Relaxed crystal structures

Mg2NbN3 (Cmcm), no spin, relaxed in r2SCAN:
{"group": "Cmcm", "cell": {"a": 10.584, "b": 6.388, "c": 4.347}, "sites": [["Mg", "8g", 0.171, 0.1594, 0.25], ["Nb", "4c", 0, 0.6745, 0.25], ["N", "4c", 0, 0.3539, 0.25], ["N", "8g", 0.1558, 0.8285, 0.25]]}

Ti2VN3 (P-3m1), relaxed in r2SCAN:
{"group": "P-3m1", "cell": {"a": 2.984, "c": 7.269}, "sites": [["V", "1a", 0, 0, 0], ["Ti", "2d", "1/3", "2/3", 0.3299], ["N", "1b", 0, 0, 0.5], ["N", "2d", "1/3", "2/3", 0.8331]]}

Sc2TiN3 (Immm), relaxed in PBEsol:
{"group": "Immm", "cell": {"a": 3.079, "b": 4.371, "c": 9.274}, "sites": [["Ti", "2a", 0, 0, 0], ["Sc", "4i", 0, 0, 0.3332], ["N", "2d", 0.5, 0, 0.5], ["N", "4j", 0.5, 0, 0.1585]]}

ScTi2N3 (Immm), relaxed in PBEsol:
{"group": "Immm", "cell": {"a": 3.023, "b": 4.291, "c": 9.075}, "sites": [["Sc", "2a", 0, 0, 0], ["Ti", "4i", 0, 0, 0.3346], ["N", "2d", 0.5, 0, 0.5], ["N", "4j", 0.5, 0, 0.1729]]}

MgTi2N3 (Immm), relaxed in PBEsol:
{"group": "Immm", "cell": {"a": 2.98, "b": 4.206, "c": 9.022}, "sites": [["Mg", "2a", 0, 0, 0], ["Ti", "4i", 0, 0, 0.3352], ["N", "2d", 0.5, 0, 0.5], ["N", "4j", 0.5, 0, 0.1732]]}

ScTi2N3 (P-3m1), relaxed in r2SCAN:
{"group": "P-3m1", "cell": {"a": 3.046, "c": 14.961}, "sites": [["Ti", "1a", 0, 0, 0], ["Sc", "2d", "1/3", "2/3", 0.1693], ["Ti", "2d", "1/3", "2/3", 0.6609], ["Ti", "1b", 0, 0, 0.5], ["N", "2d", "1/3", "2/3", 0.9198], ["N", "2c", 0, 0, 0.2587], ["N", "2d", "1/3", "2/3", 0.4192]]}
